Relaxed surfaces of Zn4SnPbO4 (P1)

Miller indices refer to the conventional cell with roughly a = 5.3 Å, b = 3.3 Å, c = 17.4 Å, alpha = 87.4°, beta = 82.5°, gamma = 90.0°. A slab's termination, or an adsorbate's site, needn't be the most stable one. Unless it was free, the lattice is the bulk crystal's, which may come from another functional.

A (001) slab (8 O, 2 Pb, 2 Sn and 8 Zn atoms), relaxed in r2SCAN+rVV10 with the first 10 atoms held:
20
Lattice="3.234 0 0 0.0026 5.2335 0 0 0 30.3737" pbc="T T F"
Zn 0.044 0.153 13.063
O 0.029 3.414 13.166
O 1.66 0.789 13.996
Zn 1.646 2.762 14.07
Zn 1.654 0.153 15.862
O 1.651 3.412 15.924
O 0.037 0.792 16.788
Zn 0.034 2.765 16.827
Zn 0.036 0.161 18.65
O 0.034 3.407 18.704
Sn 0.032 0.489 7.673
Sn 1.651 3.088 8.26
Zn 1.655 0.265 10.193
O 1.652 3.452 10.387
O 0.038 0.815 11.22
Zn 0.035 2.788 11.309
O 1.653 0.82 19.532
Zn 1.651 2.816 19.68
Pb 1.654 0.393 21.799
Pb 0.038 3.019 22.41
